Relaxed surfaces of BaSrCoUO6 (P42/n)

Miller indices refer to the conventional cell with roughly a = 8.3 Å, c = 8.3 Å. A slab's termination, or an adsorbate's site, needn't be the most stable one. Unless it was free, the lattice is the bulk crystal's, which may come from another functional.

A (111) slab (8 Ba, 8 Co, 48 O, 8 Sr and 8 U atoms), relaxed in r2SCAN+U with the first 36 atoms held:
80
Lattice="11.7477 0 0 5.8674 10.1776 0 0 0 25.3937" pbc="T T F"
O 5.879 1.884 9.927
O 16.002 9.249 9.939
O 8.815 6.942 9.975
Sr 2.943 1.701 10.221
O 11.465 1.686 10.212
O 13.4 3.965 10.207
O 4.543 4.503 10.21
O 10.442 4.553 10.211
Ba 5.945 6.829 10.166
Sr 11.751 6.789 10.221
O 14.342 6.774 10.208
O 10.131 9.63 10.212
Ba 8.749 1.661 10.277
O 13.06 9.424 10.448
O 7.529 4.346 10.48
O 7.158 9.443 10.492
Co 5.88 3.397 11.42
Co 11.754 3.397 11.42
Co 8.814 8.486 11.42
Co 14.688 8.486 11.42
O 10.47 7.529 12.348
O 4.232 2.449 12.361
O 4.568 7.549 12.393
Sr 0.01 0.006 12.62
O 9.167 0.021 12.632
O 1.318 2.242 12.63
O 7.217 2.292 12.63
O 10.109 2.83 12.634
Ba 3.011 5.134 12.564
Sr 8.817 5.094 12.62
O 12.044 5.109 12.629
O 7.497 7.342 12.629
Ba 11.683 10.144 12.675
O 5.882 4.911 12.914
O 13.374 7.723 12.902
O 8.813 10.03 12.866
Co 11.771 6.577 7.184
O 4.468 0.207 7.304
Co 3.319 1.617 7.256
O 10.039 6.009 7.343
O 13.03 5.316 7.621
Ba 8.658 8.291 7.556
O 10.442 0.668 7.72
Ba 11.484 3.176 7.821
O 3.616 3.336 7.824
O 6.197 8.528 7.95
O 7.358 0.547 7.971
O 1.664 1.148 8.019
O 7.212 5.677 8.008
O 4.031 6.259 7.952
Sr 14.771 8.629 8.015
O 8.781 3.331 8.14
Sr 6.076 3.522 8.14
O 12.086 8.157 8.138
U 0.039 0.01 9.011
U 2.925 5.065 8.973
U 8.839 5.123 9.008
U 11.716 10.121 8.983
U 8.819 1.689 13.847
U 5.863 6.787 13.829
U 2.989 1.721 13.85
U 11.728 6.806 13.851
O 10.147 5.932 14.571
O 5.89 8.637 14.62
O 10.427 1.06 14.823
O 2.882 3.631 14.816
Sr 15.094 8.726 14.772
O 8.513 3.324 14.925
Ba 11.682 3.37 14.883
Sr 6.114 3.553 14.899
O 4.814 1.393 15.038
O 11.211 8.554 15.036
O 7.626 0.347 15.144
O 4.124 6.381 15.119
Ba 8.578 8.377 15.054
O 1.846 0.951 15.172
O 7.073 6.016 15.165
O 12.787 5.88 15.453
Co 5.896 0.026 15.71
Co 14.51 5.3 15.681

A (111) slab (8 Ba, 8 Co, 48 O, 8 Sr and 8 U atoms), relaxed in r2SCAN+U with the first 22 atoms held:
80
Lattice="11.7477 0 0 5.8674 10.1776 0 0 0 25.3937" pbc="T T F"
Co 5.896 0.026 7.184
Co 14.51 5.3 7.213
O 12.787 5.88 7.44
O 7.626 0.347 7.749
O 1.846 0.951 7.722
O 7.073 6.016 7.729
O 4.124 6.381 7.775
Ba 8.578 8.377 7.839
O 4.814 1.393 7.856
O 11.211 8.554 7.857
O 8.513 3.324 7.969
Ba 11.682 3.37 8.011
Sr 6.114 3.553 7.994
O 10.427 1.06 8.071
O 2.882 3.631 8.078
Sr 15.094 8.726 8.122
O 10.147 5.932 8.323
O 5.89 8.637 8.274
U 2.989 1.721 9.044
U 8.819 1.689 9.047
U 11.728 6.806 9.043
U 5.863 6.787 9.065
O 13.36 7.726 9.872
O 5.852 4.91 10.024
O 7.154 2.301 10.147
O 8.943 10.049 10.066
Sr 8.703 5.028 10.192
O 9.116 0.024 10.27
Sr 11.763 0.066 10.264
O 1.317 2.279 10.276
O 10.111 2.875 10.301
O 12.096 5.14 10.347
O 7.557 7.346 10.256
O 4.499 7.501 10.429
Ba 11.713 10.152 10.389
O 4.185 2.515 10.48
Ba 3.015 5.09 10.566
O 10.542 7.617 10.562
Co 5.894 3.382 11.517
Co 11.723 3.423 11.481
Co 8.847 8.416 11.459
Co 14.683 8.433 11.505
O 7.628 4.171 12.407
O 7.303 9.543 12.358
Sr 2.885 1.542 12.451
Sr 11.797 6.858 12.529
O 13.131 9.409 12.529
Ba 8.807 1.636 12.641
O 11.535 1.708 12.668
O 4.671 4.517 12.848
O 14.269 6.656 12.756
Ba 5.998 6.801 12.753
O 16.11 9.164 12.76
O 5.637 1.74 12.893
O 10.692 4.583 12.889
O 8.877 6.912 12.923
O 10.232 9.365 12.898
O 13.663 3.803 13.062
U 5.955 10.167 13.815
U 8.938 5.107 13.9
U 11.721 10.097 14.015
U 3.057 5.044 14.146
O 1.724 1.067 14.845
O 8.951 3.331 14.783
Sr 6.239 3.355 14.77
O 7.27 5.592 14.844
O 6.276 8.512 14.844
Sr 14.773 8.653 14.781
O 7.311 0.777 14.933
O 12.22 8.184 14.882
O 10.41 0.588 15.042
O 4.076 6.409 15.002
Ba 11.623 3.149 15.11
Ba 8.742 8.335 15.365
Co 3.319 1.759 15.55
O 3.892 3.477 15.45
O 13.155 5.232 15.525
O 10.091 6.082 15.533
O 4.431 0.274 15.59
Co 11.868 6.516 15.652

A (111) slab with OH added as an adsorbate (8 Ba, 8 Co, 1 H, 49 O, 8 Sr and 8 U atoms, net moment 1 μB), relaxed in r2SCAN+U with the first 22 atoms held:
82
Lattice="11.7477 0 0 5.8674 10.1776 0 0 0 25.3937" pbc="T T F"
Co 11.771 6.577 7.184
O 4.468 0.207 7.304
Co 3.319 1.617 7.256
O 10.039 6.009 7.343
O 13.03 5.316 7.621
Ba 8.658 8.291 7.556
O 10.442 0.668 7.72
Ba 11.484 3.176 7.821
O 3.616 3.336 7.824
O 6.197 8.528 7.95
O 7.358 0.547 7.971
O 1.664 1.148 8.019
O 7.212 5.677 8.008
O 4.031 6.259 7.952
Sr 14.771 8.629 8.015
O 8.781 3.331 8.14
Sr 6.076 3.522 8.14
O 12.086 8.157 8.138
U 0.039 0.01 9.011
U 2.925 5.065 8.973
U 8.839 5.123 9.008
U 11.716 10.121 8.983
O 5.676 1.849 9.942
O 8.868 6.968 9.946
O 10.569 4.588 10.024
O 16.036 9.166 10.004
O 10.185 9.51 10.137
Ba 8.752 1.647 10.2
O 11.517 1.703 10.224
O 13.504 3.878 10.166
O 4.574 4.558 10.217
O 14.212 6.722 10.242
Ba 5.937 6.859 10.167
Sr 11.687 6.882 10.437
Sr 2.866 1.575 10.471
O 7.522 4.314 10.509
O 13.056 9.436 10.48
O 7.251 9.54 10.48
Co 5.848 3.421 11.411
Co 11.727 3.456 11.408
Co 14.655 8.489 11.424
Co 8.765 8.441 11.473
O 9.205 0.101 12.441
Ba 2.92 5.06 12.399
O 10.378 7.572 12.439
O 10.122 2.924 12.534
O 4.427 7.476 12.46
O 7.099 2.329 12.605
O 4.184 2.444 12.562
O 12.002 5.174 12.597
O 7.404 7.347 12.619
Ba 11.648 10.118 12.632
Sr 11.802 0.098 12.672
Sr 8.682 5.104 12.729
O 13.11 2.395 12.876
O 8.781 10.081 12.936
O 5.668 4.935 12.958
O 13.216 7.687 12.993
U 8.81 1.693 13.674
U 5.708 6.824 13.869
U 11.714 6.785 13.923
U 3.021 1.739 14.05
O 5.885 8.674 14.634
O 10.169 5.866 14.658
O 7.577 0.435 14.776
O 10.403 1.053 14.803
O 8.51 3.319 14.802
Sr 6.051 3.396 14.813
Ba 11.534 3.36 14.972
O 3.298 3.768 15.021
Ba 8.589 8.362 15.006
O 4.795 1.164 15.102
O 6.961 6.021 15.119
O 11.206 8.465 15.055
O 1.836 1.033 15.349
O 12.907 5.586 15.478
O 4.016 6.73 15.477
Co 14.637 5.408 15.564
Sr 15.257 9.146 15.676
Co 11.966 10.041 15.893
O 13.26 9.386 17.2
H 12.924 8.79 17.873

A (111) slab with OH added as an adsorbate (8 Ba, 8 Co, 1 H, 49 O, 8 Sr and 8 U atoms, net moment 3 μB), relaxed in r2SCAN+U with the first 22 atoms held:
82
Lattice="11.7477 0 0 5.8674 10.1776 0 0 0 25.3937" pbc="T T F"
Co 11.771 6.577 7.184
O 4.468 0.207 7.304
Co 3.319 1.617 7.256
O 10.039 6.009 7.343
O 13.03 5.316 7.621
Ba 8.658 8.291 7.556
O 10.442 0.668 7.72
Ba 11.484 3.176 7.821
O 3.616 3.336 7.824
O 6.197 8.528 7.95
O 7.358 0.547 7.971
O 1.664 1.148 8.019
O 7.212 5.677 8.008
O 4.031 6.259 7.952
Sr 14.771 8.629 8.015
O 8.781 3.331 8.14
Sr 6.076 3.522 8.14
O 12.086 8.157 8.138
U 0.039 0.01 9.011
U 2.925 5.065 8.973
U 8.839 5.123 9.008
U 11.716 10.121 8.983
O 5.685 1.848 9.937
O 8.883 6.968 9.947
O 10.566 4.583 10.041
O 16.019 9.195 10.031
O 10.181 9.525 10.13
Ba 8.756 1.641 10.221
O 11.526 1.703 10.217
O 13.503 3.885 10.164
O 4.566 4.564 10.22
Ba 5.942 6.862 10.158
O 14.198 6.718 10.265
Sr 11.671 6.867 10.436
Sr 2.85 1.571 10.457
O 7.512 4.318 10.488
O 13.052 9.421 10.492
O 7.238 9.53 10.466
Co 5.849 3.417 11.406
Co 11.745 3.475 11.417
Co 14.647 8.473 11.415
Co 8.77 8.438 11.484
Ba 2.932 5.05 12.416
O 4.407 7.409 12.433
O 10.446 7.626 12.431
O 7.145 2.327 12.547
O 4.181 2.428 12.527
O 10.147 2.867 12.497
O 12.033 5.227 12.635
O 7.422 7.308 12.585
Ba 11.63 10.14 12.612
O 14.957 10.17 12.615
Sr 11.776 0.138 12.655
Sr 8.688 5.102 12.701
O 13.102 2.439 12.851
O 8.713 10.08 12.883
O 5.719 4.864 12.977
O 13.257 7.778 13.269
U 8.793 1.751 13.707
U 5.733 6.773 13.833
U 2.996 1.717 14.01
U 11.671 6.816 13.998
O 5.816 8.653 14.537
O 10.128 5.868 14.632
O 8.555 3.456 14.715
O 10.358 1.09 14.797
Sr 6.063 3.289 14.864
O 7.403 0.839 14.979
O 4.718 1.02 14.985
Ba 11.532 3.363 14.98
O 3.372 3.69 15.092
O 6.971 6.07 15.143
Ba 8.475 8.427 15.095
Sr 15 8.947 15.058
O 11.021 8.432 15.167
O 1.772 1.029 15.299
O 3.97 6.571 15.305
Co 14.57 5.294 15.638
O 12.847 5.63 15.604
Co 11.928 9.962 15.771
O 13.218 8.969 16.743
H 12.813 8.161 17.072

A (111) slab with OH added as an adsorbate (8 Ba, 8 Co, 1 H, 49 O, 8 Sr and 8 U atoms, net moment 1 μB), relaxed in r2SCAN+U with the first 22 atoms held:
82
Lattice="11.7477 0 0 5.8674 10.1776 0 0 0 25.3937" pbc="T T F"
Co 11.771 6.577 7.184
O 4.468 0.207 7.304
Co 3.319 1.617 7.256
O 10.039 6.009 7.343
O 13.03 5.316 7.621
Ba 8.658 8.291 7.556
O 10.442 0.668 7.72
Ba 11.484 3.176 7.821
O 3.616 3.336 7.824
O 6.197 8.528 7.95
O 7.358 0.547 7.971
O 1.664 1.148 8.019
O 7.212 5.677 8.008
O 4.031 6.259 7.952
Sr 14.771 8.629 8.015
O 8.781 3.331 8.14
Sr 6.076 3.522 8.14
O 12.086 8.157 8.138
U 0.039 0.01 9.011
U 2.925 5.065 8.973
U 8.839 5.123 9.008
U 11.716 10.121 8.983
O 5.677 1.85 9.942
O 8.867 6.969 9.946
O 10.565 4.593 10.038
O 16.034 9.167 10.004
O 10.184 9.514 10.133
Ba 8.754 1.644 10.2
O 11.521 1.706 10.218
O 13.507 3.877 10.174
O 4.57 4.559 10.215
O 14.208 6.719 10.246
Ba 5.937 6.858 10.166
Sr 11.684 6.89 10.434
Sr 2.854 1.578 10.476
O 7.519 4.313 10.503
O 13.054 9.434 10.484
O 7.248 9.538 10.481
Co 5.85 3.417 11.407
Co 11.744 3.444 11.414
Co 14.654 8.486 11.43
Co 8.763 8.443 11.476
O 9.209 0.088 12.449
Ba 14.662 5.071 12.397
O 10.386 7.582 12.427
O 10.128 2.921 12.53
O 4.433 7.468 12.45
O 7.109 2.328 12.597
O 4.188 2.437 12.559
O 11.993 5.172 12.633
O 7.407 7.343 12.625
Ba 11.644 10.122 12.63
Sr 0.063 0.082 12.685
Sr 8.688 5.098 12.713
O 13.119 2.421 12.876
O 5.673 4.923 12.943
O 8.765 10.08 12.943
O 13.222 7.687 13.027
U 8.814 1.691 13.672
U 5.707 6.805 13.862
U 11.693 6.796 13.936
U 3.029 1.743 14.05
O 5.868 8.653 14.643
O 10.131 5.891 14.651
O 7.562 0.448 14.772
O 10.401 1.046 14.8
O 8.53 3.32 14.797
Sr 6.066 3.394 14.813
Ba 11.51 3.368 14.963
Ba 8.567 8.359 15.019
O 4.792 1.156 15.097
O 3.406 3.762 15.055
O 6.947 6.007 15.124
O 11.18 8.476 15.054
O 1.837 1.062 15.356
O 3.966 6.678 15.412
O 12.868 5.634 15.545
Co 14.592 5.35 15.629
Sr 15.216 9.105 15.608
Co 11.958 10.042 15.893
O 13.253 9.378 17.185
H 12.916 8.769 17.845

A (111) slab with OH added as an adsorbate (8 Ba, 8 Co, 1 H, 49 O, 8 Sr and 8 U atoms, net moment 1 μB), relaxed in r2SCAN+U with the first 22 atoms held:
82
Lattice="11.7477 0 0 5.8674 10.1776 0 0 0 25.3937" pbc="T T F"
Co 11.771 6.577 7.184
O 4.468 0.207 7.304
Co 3.319 1.617 7.256
O 10.039 6.009 7.343
O 13.03 5.316 7.621
Ba 8.658 8.291 7.556
O 10.442 0.668 7.72
Ba 11.484 3.176 7.821
O 3.616 3.336 7.824
O 6.197 8.528 7.95
O 7.358 0.547 7.971
O 1.664 1.148 8.019
O 7.212 5.677 8.008
O 4.031 6.259 7.952
Sr 14.771 8.629 8.015
O 8.781 3.331 8.14
Sr 6.076 3.522 8.14
O 12.086 8.157 8.138
U 0.039 0.01 9.011
U 2.925 5.065 8.973
U 8.839 5.123 9.008
U 11.716 10.121 8.983
O 5.672 1.849 9.945
O 8.863 6.967 9.947
O 10.57 4.59 10.03
O 16.035 9.166 10.002
O 10.183 9.511 10.13
Ba 8.753 1.646 10.198
O 11.521 1.705 10.225
O 13.506 3.883 10.178
O 4.569 4.561 10.218
O 14.211 6.719 10.246
Ba 5.937 6.859 10.165
Sr 11.689 6.884 10.433
Sr 2.862 1.574 10.474
O 7.519 4.308 10.502
O 13.053 9.433 10.483
O 7.249 9.54 10.48
Co 5.847 3.417 11.408
Co 11.726 3.458 11.415
Co 14.654 8.488 11.427
Co 8.762 8.442 11.475
O 9.208 0.101 12.433
Ba 14.666 5.071 12.399
O 4.433 7.475 12.447
O 10.384 7.578 12.424
O 10.117 2.925 12.532
O 7.1 2.331 12.607
O 4.174 2.448 12.56
O 12.005 5.166 12.631
O 7.402 7.35 12.628
Ba 11.642 10.121 12.629
Sr 0.059 0.093 12.681
Sr 8.663 5.099 12.718
O 13.107 2.411 12.906
O 5.681 4.93 12.942
O 8.768 10.083 12.943
O 13.215 7.681 13.013
U 8.809 1.686 13.672
U 5.7 6.812 13.863
U 11.692 6.795 13.931
U 3.027 1.742 14.058
O 10.128 5.889 14.644
O 5.864 8.657 14.648
O 7.573 0.418 14.763
O 10.401 1.043 14.797
O 8.523 3.308 14.81
Sr 6.056 3.401 14.819
Ba 11.495 3.379 14.965
Ba 8.565 8.366 15.017
O 11.182 8.478 15.047
O 4.8 1.162 15.092
O 3.412 3.769 15.069
O 6.939 6.01 15.127
O 1.858 1.045 15.375
O 3.949 6.693 15.402
Co 14.583 5.356 15.625
O 12.857 5.636 15.551
Sr 15.232 9.121 15.655
Co 11.962 10.043 15.891
O 13.248 9.405 17.205
H 12.917 8.833 17.9

A (111) slab (8 Ba, 8 Co, 48 O, 8 Sr and 8 U atoms), relaxed in r2SCAN+U with the first 22 atoms held:
80
Lattice="11.7477 0 0 5.8674 10.1776 0 0 0 25.3937" pbc="T T F"
Co 11.771 6.577 7.184
O 4.468 0.207 7.304
Co 3.319 1.617 7.256
O 10.039 6.009 7.343
O 13.03 5.316 7.621
Ba 8.658 8.291 7.556
O 10.442 0.668 7.72
Ba 11.484 3.176 7.821
O 3.616 3.336 7.824
O 6.197 8.528 7.95
O 7.358 0.547 7.971
O 1.664 1.148 8.019
O 7.212 5.677 8.008
O 4.031 6.259 7.952
Sr 14.771 8.629 8.015
O 8.781 3.331 8.14
Sr 6.076 3.522 8.14
O 12.086 8.157 8.138
U 0.039 0.01 9.011
U 2.925 5.065 8.973
U 8.839 5.123 9.008
U 11.716 10.121 8.983
O 8.905 6.971 9.944
O 5.746 1.837 9.968
O 10.552 4.574 10.05
O 16.023 9.2 10.026
O 13.496 3.895 10.144
O 10.184 9.531 10.144
O 11.517 1.703 10.223
O 4.58 4.564 10.191
Ba 5.936 6.855 10.151
Ba 8.756 1.665 10.264
O 14.197 6.739 10.254
Sr 2.796 1.603 10.445
O 7.524 4.29 10.502
Sr 11.664 6.86 10.467
O 13.05 9.413 10.491
O 7.246 9.538 10.465
Co 5.839 3.407 11.416
Co 14.646 8.475 11.376
Co 11.711 3.448 11.453
Co 8.787 8.455 11.475
O 4.155 2.451 12.421
Ba 14.666 5.089 12.428
O 7.456 7.323 12.535
O 4.395 7.507 12.46
O 10.467 7.7 12.506
Ba 11.613 10.171 12.537
O 9.059 0.023 12.605
Sr 11.797 0.144 12.645
O 10.063 2.876 12.561
O 11.993 5.226 12.62
O 7.105 2.324 12.733
Sr 8.662 5.036 12.741
O 13.053 2.418 12.779
O 5.73 4.896 12.889
O 8.759 10.096 12.917
O 13.265 7.752 13.298
U 8.77 1.691 13.821
U 5.794 6.784 13.788
U 3.009 1.786 13.965
U 11.662 6.794 14.034
O 5.902 8.657 14.54
O 10.082 5.869 14.617
O 10.412 1.04 14.75
Sr 15.104 8.766 14.803
O 8.522 3.322 14.904
Sr 6.003 3.523 14.907
O 3.272 3.701 14.862
O 4.846 1.292 14.989
Ba 11.579 3.349 14.977
O 7.088 6.002 15.032
Ba 8.522 8.411 15.063
O 7.626 0.417 15.189
O 4.157 6.452 15.208
O 1.832 1.085 15.298
O 11.108 8.399 15.401
Co 14.496 5.36 15.613
O 12.711 5.678 15.584
Co 11.795 10.072 15.653

A (111) slab with O added as an adsorbate (8 Ba, 8 Co, 49 O, 8 Sr and 8 U atoms, net moment 2 μB), relaxed in r2SCAN+U with the first 22 atoms held:
81
Lattice="11.7477 0 0 5.8674 10.1776 0 0 0 25.3937" pbc="T T F"
Co 11.771 6.577 7.184
O 4.468 0.207 7.304
Co 3.319 1.617 7.256
O 10.039 6.009 7.343
O 13.03 5.316 7.621
Ba 8.658 8.291 7.556
O 10.442 0.668 7.72
Ba 11.484 3.176 7.821
O 3.616 3.336 7.824
O 6.197 8.528 7.95
O 7.358 0.547 7.971
O 1.664 1.148 8.019
O 7.212 5.677 8.008
O 4.031 6.259 7.952
Sr 14.771 8.629 8.015
O 8.781 3.331 8.14
Sr 6.076 3.522 8.14
O 12.086 8.157 8.138
U 0.039 0.01 9.011
U 2.925 5.065 8.973
U 8.839 5.123 9.008
U 11.716 10.121 8.983
O 8.908 6.968 9.919
O 5.742 1.846 9.955
O 16.021 9.213 10.047
O 13.495 3.904 10.139
O 10.549 4.554 10.055
O 10.172 9.548 10.139
O 11.483 1.703 10.223
O 4.585 4.568 10.204
O 14.222 6.744 10.236
Ba 5.941 6.86 10.15
Ba 8.737 1.669 10.278
Sr 2.824 1.594 10.427
Sr 11.702 6.815 10.394
O 7.526 4.301 10.52
O 13.053 9.419 10.486
O 7.239 9.563 10.481
Co 5.846 3.426 11.428
Co 14.636 8.472 11.394
Co 11.693 3.428 11.454
Co 8.816 8.464 11.485
O 4.137 2.476 12.421
Ba 2.958 5.11 12.414
O 10.498 7.581 12.376
O 7.45 7.325 12.464
O 4.424 7.551 12.499
Sr 11.722 0.154 12.594
O 10.061 2.846 12.641
O 12.015 5.134 12.616
Ba 11.642 10.125 12.59
O 9.034 0.04 12.651
O 7.112 2.323 12.709
O 13.039 2.314 12.732
Sr 8.683 5.086 12.755
O 5.742 4.935 12.945
O 8.86 10.061 12.968
O 13.34 7.661 13.134
U 5.86 6.862 13.799
U 8.69 1.7 13.87
U 3 1.771 13.937
U 11.702 6.782 13.93
O 5.965 8.731 14.531
O 10.118 5.932 14.632
O 3.058 3.697 14.824
Sr 15.06 8.765 14.797
O 10.262 1.049 14.883
O 8.408 3.338 14.937
Ba 11.637 3.337 14.94
O 4.927 1.433 14.984
Sr 5.974 3.672 15.007
O 7.175 6.115 15.042
O 11.268 8.61 14.972
O 7.372 0.315 15.11
O 1.839 1.071 15.277
O 4.245 6.501 15.301
Ba 8.6 8.505 15.319
O 12.76 5.733 15.492
Co 14.56 5.429 15.567
Co 5.724 0.018 15.832
O 10.525 9.886 17.096

A (111) slab with O added as an adsorbate (8 Ba, 8 Co, 49 O, 8 Sr and 8 U atoms, net moment 2 μB), relaxed in r2SCAN+U with the first 22 atoms held:
81
Lattice="11.7477 0 0 5.8674 10.1776 0 0 0 25.3937" pbc="T T F"
Co 11.771 6.577 7.184
O 4.468 0.207 7.304
Co 3.319 1.617 7.256
O 10.039 6.009 7.343
O 13.03 5.316 7.621
Ba 8.658 8.291 7.556
O 10.442 0.668 7.72
Ba 11.484 3.176 7.821
O 3.616 3.336 7.824
O 6.197 8.528 7.95
O 7.358 0.547 7.971
O 1.664 1.148 8.019
O 7.212 5.677 8.008
O 4.031 6.259 7.952
Sr 14.771 8.629 8.015
O 8.781 3.331 8.14
Sr 6.076 3.522 8.14
O 12.086 8.157 8.138
U 0.039 0.01 9.011
U 2.925 5.065 8.973
U 8.839 5.123 9.008
U 11.716 10.121 8.983
O 5.76 1.818 9.94
O 8.89 6.986 9.891
O 10.553 4.542 10.034
O 13.488 3.928 10.126
Ba 5.93 6.853 10.143
O 15.98 9.191 10.064
O 10.198 9.543 10.105
O 11.491 1.7 10.206
O 4.577 4.561 10.187
O 14.254 6.792 10.242
Ba 8.743 1.702 10.302
Sr 2.793 1.599 10.442
Sr 11.713 6.789 10.394
O 7.227 9.551 10.449
O 7.51 4.295 10.507
O 13.153 9.351 10.524
Co 5.828 3.427 11.435
Co 14.634 8.499 11.405
Co 11.661 3.436 11.463
Co 8.792 8.441 11.475
O 10.459 7.561 12.306
O 4.126 2.523 12.369
Ba 14.69 5.111 12.426
O 7.382 7.328 12.438
O 16.071 7.62 12.437
O 9.026 0 12.613
O 10.017 2.855 12.626
O 12 5.143 12.593
Ba 11.594 10.138 12.619
Sr 11.771 0.175 12.666
O 7.084 2.327 12.712
O 13.015 2.372 12.696
Sr 8.616 5.077 12.841
O 8.795 10.097 12.848
O 5.714 4.969 12.939
O 13.341 7.701 13.008
U 5.84 6.879 13.8
U 8.678 1.691 13.87
U 2.967 1.784 13.9
U 11.672 6.802 13.873
O 5.938 8.714 14.545
O 10.106 5.921 14.621
O 10.283 1.049 14.828
O 3.066 3.712 14.822
O 11.225 8.596 14.79
Sr 14.992 8.756 14.785
O 4.799 1.36 14.858
O 8.385 3.342 14.927
Ba 11.602 3.387 14.966
Sr 5.92 3.582 14.951
O 7.161 6.099 15.016
O 7.424 0.378 15.134
O 1.754 1.069 15.208
O 4.228 6.507 15.252
O 12.761 5.784 15.456
Ba 8.664 8.566 15.514
Co 14.544 5.433 15.575
Co 11.587 10.168 15.934
O 10.481 9.725 17.144

A (111) slab with O added as an adsorbate (8 Ba, 8 Co, 49 O, 8 Sr and 8 U atoms), relaxed in r2SCAN+U with the first 22 atoms held:
81
Lattice="11.7477 0 0 5.8674 10.1776 0 0 0 25.3937" pbc="T T F"
Co 11.771 6.577 7.184
O 4.468 0.207 7.304
Co 3.319 1.617 7.256
O 10.039 6.009 7.343
O 13.03 5.316 7.621
Ba 8.658 8.291 7.556
O 10.442 0.668 7.72
Ba 11.484 3.176 7.821
O 3.616 3.336 7.824
O 6.197 8.528 7.95
O 7.358 0.547 7.971
O 1.664 1.148 8.019
O 7.212 5.677 8.008
O 4.031 6.259 7.952
Sr 14.771 8.629 8.015
O 8.781 3.331 8.14
Sr 6.076 3.522 8.14
O 12.086 8.157 8.138
U 0.039 0.01 9.011
U 2.925 5.065 8.973
U 8.839 5.123 9.008
U 11.716 10.121 8.983
O 8.907 6.968 9.916
O 5.75 1.846 9.957
O 16.019 9.217 10.05
O 13.493 3.907 10.138
O 10.548 4.552 10.057
Ba 5.941 6.86 10.15
O 10.172 9.551 10.139
O 11.485 1.704 10.222
O 4.587 4.569 10.2
O 14.226 6.746 10.235
Ba 8.737 1.671 10.284
Sr 2.82 1.595 10.427
Sr 11.705 6.81 10.393
O 7.526 4.301 10.521
O 13.051 9.416 10.488
O 7.239 9.563 10.48
Co 5.846 3.428 11.427
Co 14.634 8.472 11.393
Co 11.691 3.425 11.454
Co 8.816 8.464 11.482
O 4.14 2.48 12.409
Ba 2.966 5.113 12.41
O 10.496 7.571 12.367
O 7.448 7.326 12.456
O 4.428 7.564 12.505
Sr 11.73 0.153 12.6
O 10.057 2.843 12.647
O 12.022 5.127 12.616
Ba 11.636 10.12 12.596
O 9.015 0.043 12.666
O 7.112 2.322 12.721
O 13.042 2.321 12.727
Sr 8.686 5.091 12.748
O 5.746 4.941 12.943
O 8.855 10.068 12.957
O 13.344 7.657 13.134
U 5.869 6.866 13.8
U 8.685 1.701 13.878
U 3.006 1.777 13.931
U 11.7 6.775 13.926
O 5.973 8.734 14.539
O 10.119 5.923 14.628
O 3.074 3.707 14.817
Sr 15.066 8.753 14.8
O 10.253 1.047 14.884
O 8.4 3.328 14.948
Ba 11.641 3.339 14.944
O 11.257 8.604 14.941
O 4.925 1.422 14.952
Sr 5.957 3.667 14.999
O 7.182 6.115 15.039
O 7.365 0.289 15.174
O 1.833 1.088 15.269
O 4.252 6.494 15.301
Ba 8.613 8.532 15.352
O 12.759 5.73 15.496
Co 14.56 5.434 15.568
Co 5.729 0.007 15.859
O 10.484 9.929 17.037

A (111) slab with O added as an adsorbate (8 Ba, 8 Co, 49 O, 8 Sr and 8 U atoms), relaxed in r2SCAN+U with the first 22 atoms held:
81
Lattice="11.7477 0 0 5.8674 10.1776 0 0 0 25.3937" pbc="T T F"
Co 11.771 6.577 7.184
O 4.468 0.207 7.304
Co 3.319 1.617 7.256
O 10.039 6.009 7.343
O 13.03 5.316 7.621
Ba 8.658 8.291 7.556
O 10.442 0.668 7.72
Ba 11.484 3.176 7.821
O 3.616 3.336 7.824
O 6.197 8.528 7.95
O 7.358 0.547 7.971
O 1.664 1.148 8.019
O 7.212 5.677 8.008
O 4.031 6.259 7.952
Sr 14.771 8.629 8.015
O 8.781 3.331 8.14
Sr 6.076 3.522 8.14
O 12.086 8.157 8.138
U 0.039 0.01 9.011
U 2.925 5.065 8.973
U 8.839 5.123 9.008
U 11.716 10.121 8.983
O 5.738 1.839 9.95
O 8.904 6.99 9.915
O 10.549 4.552 10.039
O 16.024 9.21 10.047
O 13.494 3.913 10.135
Ba 5.921 6.858 10.129
O 10.144 9.515 10.127
O 11.49 1.697 10.225
O 4.598 4.572 10.194
O 14.252 6.752 10.236
Ba 8.741 1.672 10.298
Sr 2.84 1.588 10.425
Sr 11.723 6.811 10.372
O 7.53 4.303 10.515
O 13.057 9.425 10.464
O 7.267 9.544 10.457
Co 5.848 3.432 11.418
Co 11.694 3.441 11.447
Co 14.641 8.488 11.409
Co 8.802 8.456 11.51
O 7.559 7.407 12.346
O 10.462 7.625 12.27
O 4.156 2.55 12.388
Ba 2.977 5.138 12.426
O 4.492 7.593 12.531
Sr 11.733 0.192 12.639
O 10.062 2.867 12.639
O 12.025 5.17 12.574
Ba 11.669 10.143 12.614
O 9.039 0.052 12.652
O 7.107 2.361 12.737
O 13.046 2.359 12.714
O 8.871 10.076 12.739
Sr 8.676 5.042 12.785
O 5.804 5.013 12.933
O 13.357 7.7 13.077
U 5.917 6.901 13.82
U 8.712 1.705 13.896
U 3.005 1.772 13.877
U 11.695 6.813 13.877
O 10.138 5.921 14.596
O 6.024 8.732 14.56
O 10.331 1.061 14.849
O 4.819 1.34 14.846
O 3.089 3.702 14.817
O 11.228 8.589 14.823
Sr 15.046 8.761 14.807
O 8.412 3.347 14.95
Sr 5.925 3.557 14.903
Ba 11.659 3.387 14.953
O 7.25 6.169 15.007
O 7.456 0.361 15.161
O 1.826 1.02 15.184
O 4.286 6.498 15.275
O 12.801 5.78 15.445
Co 14.59 5.433 15.568
Ba 8.717 8.594 15.612
Co 11.632 10.165 15.947
O 10.539 9.768 17.18
